Relaxed structures: P6/mmm VB2(10-11) on R-3 CaPdF6(01-12)

8 cells of VB2(10-11) on 3 of CaPdF6(01-12), with [1-210] along [01-1-1]; the film is strained by −4.4% and −4.5% in the plane and +1.9% along its normal. The learned potential PET-MAD placed the film on the substrate, for up to three pairs of terminations. DFT then relaxed up to 6 Å on each side of the interface, with the rest of the substrate held and the rest of the film rigid, and the same atoms of each slab alone.

The interface (96 B, 15 Ca, 90 F, 15 Pd and 48 V atoms), relaxed in r2SCAN+rVV10:
264
Lattice="0 5.7043 0 -15.1742 0 0 0 0 43.2" pbc="T T F"
F -11.739 5.679 6.582
F -6.681 5.679 6.582
F -1.623 5.679 6.582
F -14.136 0.579 7.599
F -9.078 0.579 7.599
F -4.02 0.579 7.599
F -13.316 3.657 7.574
F -8.258 3.657 7.574
F -3.2 3.657 7.574
Pd -12.595 5.327 8.215
Pd -7.537 5.327 8.215
Pd -2.479 5.327 8.215
Ca -15.08 2.443 8.342
Ca -10.022 2.443 8.342
Ca -4.964 2.443 8.342
F -11.06 4.363 8.826
F -6.002 4.363 8.826
F -0.944 4.363 8.826
F -11.893 1.287 8.858
F -6.835 1.287 8.858
F -1.777 1.287 8.858
F -13.442 4.961 9.93
F -8.384 4.961 9.93
F -3.326 4.961 9.93
F -14.287 2.137 10.372
F -9.229 2.137 10.372
F -4.171 2.137 10.372
F -10.807 0.155 11.417
F -5.749 0.155 11.417
F -0.691 0.155 11.417
F -11.645 2.762 11.367
F -6.587 2.762 11.367
F -1.529 2.762 11.367
Pd -10.116 1.829 12.039
Pd -5.058 1.829 12.039
Pd 0 1.829 12.039
Ca -12.645 4.681 12.039
Ca -7.587 4.681 12.039
Ca -2.529 4.681 12.039
F -13.63 0.909 12.699
F -8.572 0.909 12.699
F -3.514 0.909 12.699
F -14.486 3.507 12.652
F -9.428 3.507 12.652
F -4.369 3.507 12.652
F -10.971 1.52 13.724
F -5.913 1.52 13.724
F -0.855 1.52 13.724
F -11.79 4.38 14.118
F -6.732 4.38 14.118
F -1.674 4.38 14.118
F -14.189 4.991 15.142
F -9.131 4.991 15.142
F -4.073 4.991 15.142
F -13.334 2.394 15.19
F -8.276 2.394 15.19
F -3.218 2.394 15.19
Ca -10.116 1.219 15.802
Ca -5.058 1.219 15.802
Ca 0 1.219 15.802
Pd -12.645 4.071 15.802
Pd -7.587 4.071 15.802
Pd -2.529 4.071 15.802
F -11.957 0.045 16.415
F -6.899 0.045 16.415
F -1.84 0.045 16.415
F -11.101 3.152 16.462
F -6.043 3.152 16.462
F -0.985 3.152 16.462
F -13.5 3.762 17.487
F -8.442 3.762 17.487
F -3.384 3.762 17.487
F -14.319 0.919 17.881
F -9.261 0.919 17.881
F -4.203 0.919 17.881
F -11.66 1.529 18.905
F -6.602 1.529 18.905
F -1.544 1.529 18.905
F -10.805 4.636 18.953
F -5.747 4.636 18.953
F -0.689 4.636 18.953
Ca -2.476 3.407 19.444
Ca -12.611 3.416 19.529
Ca -7.522 3.443 19.547
Pd -10.12 0.608 19.555
Pd -5.056 0.585 19.601
Pd -0.045 0.62 19.651
F -9.374 2.288 20.127
F -8.581 5.324 20.12
F -4.266 2.239 20.236
F -14.585 2.409 20.331
F -13.767 5.219 20.277
F -3.614 5.172 20.293
F -10.906 0.342 21.292
F -5.891 0.196 21.413
F -11.671 3.315 21.46
F -0.878 0.339 21.571
F -6.321 3.1 21.61
F -2.109 3.474 21.675
Pd -7.308 1.427 22.132
Ca -15.082 3.979 22.137
Ca -4.238 4.109 22.449
F -3.503 0.603 22.591
Ca -10.16 4.277 22.618
F -13.553 5.483 22.643
F -8.248 5.489 22.588
F -8.692 2.648 22.779
F -13.753 2.491 22.986
Pd -1.855 0.831 23.625
Pd -12.526 1.092 23.553
F -1.743 3.705 24.291
F -11.481 5.181 24.34
F -9.454 0.862 24.416
F -11.414 2.485 24.442
F -4.028 2.452 24.43
F -6.357 5.077 24.444
F -0.085 1.004 24.52
F -3.936 4.949 24.526
F -6.66 2.339 24.652
F -14.273 4.498 24.732
B -1.997 3.699 25.664
B -9.691 0.847 25.755
B -6.062 5.107 25.791
B -2.182 0.843 25.934
B -6.047 2.269 25.905
B -13.614 5.028 25.888
B -13.608 2.276 26.187
B -9.79 3.684 26.166
V -3.812 2.288 26.289
B -13.018 0.794 26.438
V -11.376 5.116 26.432
V -3.797 5.093 26.375
V -0.011 0.874 26.489
V -11.384 2.275 26.452
V -7.613 0.832 26.62
B -5.463 0.823 26.562
B -9.232 2.234 26.627
B -1.656 2.304 26.562
V -15.154 3.693 26.598
V -7.632 3.685 26.611
B -5.483 3.705 26.62
B -9.218 5.139 26.562
B -1.648 5.096 26.58
B -13.001 3.693 26.693
B -4.417 0.838 27.946
B -12.003 0.824 27.967
B -0.64 2.269 28.022
B -11.979 3.695 28.042
B -4.404 3.688 27.962
B -0.629 5.12 28.022
B -8.221 2.252 28.066
B -8.226 5.123 28.05
V -2.257 0.838 28.363
V -6.036 2.263 28.43
V -9.841 3.686 28.433
V -2.251 3.694 28.435
V -13.619 5.12 28.449
V -6.04 5.112 28.44
V -9.839 0.835 28.474
V -13.626 2.261 28.45
B -0.082 0.842 28.733
B -11.466 2.247 28.733
B -3.87 2.26 28.685
B -11.458 5.126 28.738
B -3.875 5.119 28.699
B -7.673 0.833 28.784
B -7.674 3.69 28.769
B -0.088 3.694 28.761
B -2.801 2.259 30.034
B -2.8 5.119 30.037
B -14.178 0.835 30.059
B -6.581 0.836 30.064
B -10.389 2.261 30.059
B -14.176 3.69 30.057
B -6.581 3.689 30.059
B -10.389 5.115 30.064
V -12.012 0.838 30.424
V -4.416 0.837 30.409
V -8.215 2.265 30.424
V -0.633 2.259 30.413
V -12.007 3.686 30.421
V -4.418 3.689 30.409
V -8.217 5.112 30.427
V -0.636 5.118 30.404
B -9.841 0.836 30.736
B -2.254 0.836 30.736
B -13.635 2.262 30.736
B -6.048 2.262 30.736
B -9.841 3.688 30.736
B -2.254 3.688 30.736
B -13.635 5.114 30.736
B -6.048 5.114 30.736
B -8.768 0.837 32.055
B -1.18 0.837 32.055
B -12.561 2.263 32.055
B -4.974 2.263 32.055
B -8.768 3.689 32.055
B -1.18 3.689 32.055
B -12.561 5.115 32.055
B -4.974 5.115 32.055
V -14.189 0.836 32.395
V -6.601 0.836 32.395
V -10.395 2.262 32.395
V -2.808 2.262 32.395
V -14.189 3.688 32.395
V -6.601 3.688 32.395
V -10.395 5.114 32.395
V -2.808 5.114 32.395
B -12.025 0.836 32.728
B -4.438 0.836 32.728
B -8.231 2.262 32.728
B -0.644 2.262 32.728
B -12.025 3.688 32.728
B -4.438 3.688 32.728
B -8.231 5.114 32.728
B -0.644 5.114 32.728
B -10.955 0.836 34.048
B -3.368 0.836 34.048
B -14.748 2.263 34.048
B -7.161 2.263 34.048
B -10.955 3.689 34.048
B -3.368 3.689 34.048
B -14.748 5.115 34.048
B -7.161 5.115 34.048
V -8.786 0.837 34.347
V -1.199 0.837 34.347
V -12.58 2.263 34.347
V -4.992 2.263 34.347
V -8.786 3.689 34.347
V -1.199 3.689 34.347
V -12.58 5.115 34.347
V -4.992 5.115 34.347
B -14.191 0.837 34.727
B -6.604 0.837 34.727
B -10.398 2.263 34.727
B -2.811 2.263 34.727
B -14.191 3.689 34.727
B -6.604 3.689 34.727
B -10.398 5.115 34.727
B -2.811 5.115 34.727
B -13.203 0.837 36.231
V -11.037 0.836 36.236
B -5.616 0.837 36.231
V -3.45 0.836 36.236
V -14.83 2.262 36.236
B -9.409 2.263 36.231
V -7.243 2.262 36.236
B -1.822 2.263 36.231
B -13.203 3.689 36.231
V -11.037 3.688 36.236
B -5.616 3.689 36.231
V -3.45 3.688 36.236
V -14.83 5.114 36.236
B -9.409 5.115 36.231
V -7.243 5.114 36.236
B -1.822 5.115 36.231
B -8.793 0.836 36.73
B -1.206 0.836 36.73
B -12.587 2.262 36.73
B -5 2.262 36.73
B -8.793 3.688 36.73
B -1.206 3.688 36.73
B -12.587 5.114 36.73
B -5 5.114 36.73

The strained slab of P6/mmm VB2(10-11) alone (96 B and 48 V atoms), relaxed in r2SCAN+rVV10:
144
Lattice="0 5.7043 0 -15.1742 0 0 0 0 24" pbc="T T F"
B -9.82 0.818 6.682
B -2.233 0.817 6.682
B -13.614 2.244 6.682
B -6.027 2.244 6.682
B -9.82 3.669 6.682
B -2.233 3.67 6.682
B -13.614 5.096 6.682
B -6.027 5.096 6.682
V -15.164 0.817 7.143
B -12.981 0.817 7.103
V -7.577 0.817 7.143
B -5.394 0.818 7.104
V -11.37 2.244 7.143
B -9.188 2.244 7.104
V -3.783 2.244 7.143
B -1.6 2.244 7.104
V -15.164 3.67 7.143
B -12.981 3.67 7.104
V -7.577 3.67 7.143
B -5.394 3.67 7.104
V -11.37 5.096 7.143
B -9.187 5.096 7.104
V -3.783 5.096 7.143
B -1.6 5.096 7.104
B -12.007 0.817 8.648
B -4.419 0.818 8.648
B -8.213 2.244 8.648
B -0.626 2.244 8.648
B -12.006 3.67 8.648
B -4.419 3.67 8.648
B -8.213 5.096 8.648
B -0.626 5.096 8.648
V -9.82 0.817 9.012
V -2.233 0.817 9.013
V -13.614 2.244 9.013
V -6.027 2.244 9.013
V -9.82 3.67 9.013
V -2.233 3.67 9.013
V -13.614 5.096 9.013
V -6.027 5.096 9.013
B -7.651 0.817 9.342
B -0.064 0.817 9.342
B -11.444 2.244 9.342
B -3.857 2.244 9.342
B -7.651 3.67 9.342
B -0.064 3.67 9.342
B -11.444 5.096 9.342
B -3.857 5.096 9.342
B -14.155 0.817 10.654
B -6.568 0.817 10.654
B -10.361 2.244 10.654
B -2.774 2.244 10.654
B -14.155 3.67 10.654
B -6.568 3.67 10.654
B -10.361 5.096 10.654
B -2.774 5.096 10.654
V -11.985 0.818 11.013
V -4.398 0.818 11.013
V -8.191 2.244 11.013
V -0.604 2.244 11.013
V -11.985 3.67 11.013
V -4.398 3.67 11.013
V -8.191 5.096 11.013
V -0.604 5.096 11.013
B -9.818 0.817 11.336
B -2.231 0.817 11.336
B -13.611 2.244 11.336
B -6.024 2.244 11.336
B -9.818 3.67 11.336
B -2.231 3.67 11.336
B -13.611 5.096 11.336
B -6.024 5.096 11.336
B -8.744 0.818 12.655
B -1.157 0.818 12.655
B -12.538 2.244 12.655
B -4.951 2.244 12.655
B -8.744 3.67 12.655
B -1.157 3.67 12.655
B -12.538 5.096 12.655
B -4.951 5.096 12.655
V -14.165 0.817 12.995
V -6.578 0.817 12.995
V -10.372 2.243 12.995
V -2.785 2.243 12.995
V -14.165 3.669 12.995
V -6.578 3.669 12.995
V -10.372 5.095 12.995
V -2.785 5.095 12.995
B -12.002 0.817 13.328
B -4.415 0.817 13.328
B -8.208 2.244 13.328
B -0.621 2.244 13.328
B -12.002 3.67 13.328
B -4.415 3.67 13.328
B -8.208 5.096 13.328
B -0.621 5.096 13.328
B -10.931 0.818 14.648
B -3.344 0.818 14.648
B -14.725 2.244 14.648
B -7.138 2.244 14.648
B -10.931 3.67 14.648
B -3.344 3.67 14.648
B -14.725 5.096 14.648
B -7.138 5.096 14.648
V -8.763 0.818 14.947
V -1.176 0.818 14.947
V -12.556 2.244 14.947
V -4.969 2.244 14.947
V -8.763 3.67 14.947
V -1.176 3.67 14.947
V -12.556 5.096 14.947
V -4.969 5.096 14.947
B -14.168 0.818 15.327
B -6.581 0.818 15.327
B -10.375 2.244 15.327
B -2.787 2.244 15.327
B -14.168 3.67 15.327
B -6.581 3.67 15.327
B -10.375 5.096 15.327
B -2.787 5.096 15.327
B -13.18 0.818 16.831
V -11.014 0.817 16.836
B -5.592 0.818 16.831
V -3.427 0.817 16.836
V -14.807 2.243 16.836
B -9.386 2.244 16.831
V -7.22 2.243 16.836
B -1.799 2.244 16.831
B -13.18 3.67 16.831
V -11.014 3.669 16.836
B -5.592 3.67 16.831
V -3.427 3.669 16.836
V -14.807 5.095 16.836
B -9.386 5.096 16.831
V -7.22 5.095 16.836
B -1.799 5.096 16.831
B -8.77 0.817 17.33
B -1.183 0.817 17.33
B -12.564 2.243 17.33
B -4.977 2.243 17.33
B -8.77 3.669 17.33
B -1.183 3.669 17.33
B -12.564 5.095 17.33
B -4.977 5.095 17.33
